Relaxed structures from a DFT study of anatase TiO2 with 1 Mg for Ti and 1 O vacancy in 12 formula units; lowest arrangement found, stress-free

They can include metastable forms, forms that only their symmetry keeps from distorting, and reference structures, such as a clean host or a free molecule. Many lattices were held, and may come from another functional. Learned potentials proposed many of the starting structures, and made any amorphous part.

A crystal, started in the anatase structure (MgTi11O23), loosely relaxed in PBEsol with the lattice free:
{"group": "Cm", "cell": {"a": 10.482, "b": 11.241, "c": 7.608, "beta": 111.73}, "sites": [["Mg", "2a", 0.3327, 0, 0.4783], ["O", "2a", 0.0476, 0.5, 0.1148], ["O", "2a", 0.0482, 0.5, 0.5993], ["O", "2a", 0.1201, 0, 0.4022], ["O", "2a", 0.2349, 0, 0.7841], ["O", "2a", 0.2569, 0, 0.1848], ["O", "2a", 0.3643, 0.5, 0.5217], ["O", "2a", 0.3684, 0.5, 0.036], ["O", "4b", 0.0316, 0.1644, 0.6194], ["O", "4b", 0.0363, 0.1614, 0.0816], ["O", "4b", 0.122, 0.3206, 0.3997], ["O", "4b", 0.1253, 0.3345, 0.9007], ["O", "4b", 0.285, 0.3318, 0.7343], ["O", "4b", 0.2869, 0.3294, 0.2335], ["O", "4b", 0.3766, 0.1678, 0.5317], ["O", "4b", 0.3836, 0.1691, 0.0391], ["Ti", "2a", 0.0618, 0, 0.5989], ["Ti", "2a", 0.0684, 0, 0.1496], ["Ti", "2a", 0.3496, 0, 0.0253], ["Ti", "4b", 0.0768, 0.3352, 0.6273], ["Ti", "4b", 0.0875, 0.3284, 0.1324], ["Ti", "4b", 0.3258, 0.3313, 0.9991], ["Ti", "4b", 0.3265, 0.3271, 0.5077]]}

A crystal, started in the anatase structure (1 Mg, 23 O and 11 Ti atoms), relaxed in PBEsol with the lattice free:
35
Lattice="7.473 -0.0098 -0.0061 1.8571 5.75 4.9 1.8717 -5.7148 4.8518" pbc="T T T"
O 7.467 0.029 1.986
O 3.736 0.053 1.953
Ti 7.492 -1.872 2.368
Ti 3.698 -1.822 2.412
Ti 7.477 1.925 2.431
Ti 3.711 1.712 2.614
O 1.862 -1.88 2.833
O 5.603 -1.843 2.819
O 1.839 1.918 2.96
O 5.615 1.899 2.983
O 3.716 -1.796 4.391
O 7.489 -1.805 4.38
O 3.725 1.9 4.546
O 7.47 1.904 4.524
Ti 9.333 -5.692 4.845
Ti 5.614 -1.634 4.751
Mg 5.614 5.623 4.83
Ti 9.329 -1.876 4.905
Ti 5.628 1.987 4.932
Ti 9.305 1.905 4.979
O 9.312 -3.751 5.322
O 9.346 0.021 5.329
O 9.346 3.866 5.319
O 5.584 3.752 5.374
O 5.583 0.021 5.48
O 5.615 -2.859 6.066
O 9.343 -1.906 6.882
O 9.32 1.936 6.918
O 5.616 2.013 7.011
Ti 9.309 -0.003 7.339
Ti 5.61 0.296 7.479
O 7.428 -0.159 7.621
O 3.782 -0.161 7.719
O 9.384 0.213 9.244
O 5.571 0.313 9.356

A crystal, started in the anatase structure (1 Mg, 23 O and 11 Ti atoms), relaxed in r2SCAN+rVV10 with the lattice free:
35
Lattice="7.481 -0.011 -0.005 1.8589 5.7461 4.8921 1.8753 -5.7137 4.8467" pbc="T T T"
O 3.741 0.056 1.944
O 7.478 0.027 1.989
Ti 7.503 -1.876 2.369
Ti 3.704 -1.818 2.402
Ti 7.485 1.921 2.431
Ti 3.715 1.713 2.61
O 1.867 -1.88 2.824
O 5.609 -1.837 2.807
O 1.842 1.914 2.955
O 5.62 1.897 2.976
O 3.721 -1.796 4.384
O 7.497 -1.811 4.376
O 3.729 1.891 4.543
O 7.477 1.904 4.523
Ti 5.619 -1.634 4.743
Ti 9.345 -5.689 4.844
Mg 5.617 5.618 4.822
Ti 9.342 -1.874 4.897
Ti 5.633 1.987 4.924
Ti 9.313 1.901 4.971
O 9.32 -3.753 5.313
O 9.352 0.016 5.322
O 9.361 3.859 5.311
O 5.582 3.754 5.356
O 5.591 0.02 5.469
O 5.62 -2.847 6.067
O 9.36 -1.909 6.877
O 9.328 1.929 6.915
O 5.63 2.009 7
Ti 9.319 -0.01 7.338
Ti 5.622 0.29 7.471
O 7.435 -0.172 7.615
O 3.789 -0.16 7.71
O 9.389 0.198 9.243
O 5.584 0.311 9.35

A crystal, started in the anatase structure (1 Mg, 23 O and 11 Ti atoms), relaxed in LDA with the lattice free:
35
Lattice="7.4156 -0.01 -0.0051 1.8432 5.7018 4.8618 1.8582 -5.66 4.8058" pbc="T T T"
O 3.706 0.054 1.932
O 7.413 0.027 1.973
Ti 7.436 -1.862 2.349
Ti 3.673 -1.804 2.384
Ti 7.418 1.906 2.418
Ti 3.685 1.7 2.597
O 1.85 -1.872 2.81
O 5.56 -1.828 2.786
O 1.827 1.903 2.937
O 5.57 1.879 2.956
O 7.431 -1.779 4.342
O 3.689 -1.769 4.353
O 3.697 1.887 4.516
O 7.412 1.889 4.483
Ti 5.569 -1.611 4.704
Ti 9.261 -5.632 4.803
Mg 5.57 5.587 4.792
Ti 9.26 -1.855 4.859
Ti 9.234 1.897 4.936
Ti 5.583 1.972 4.895
O 9.24 -3.714 5.269
O 9.274 0.024 5.285
O 5.538 3.732 5.324
O 9.274 3.832 5.272
O 5.538 0.032 5.432
O 5.572 -2.822 6.014
O 9.274 -1.889 6.826
O 9.248 1.921 6.868
O 5.58 1.999 6.948
Ti 9.244 -0.004 7.277
Ti 5.571 0.288 7.413
O 7.371 -0.168 7.556
O 3.753 -0.165 7.655
O 9.308 0.226 9.17
O 5.531 0.327 9.28
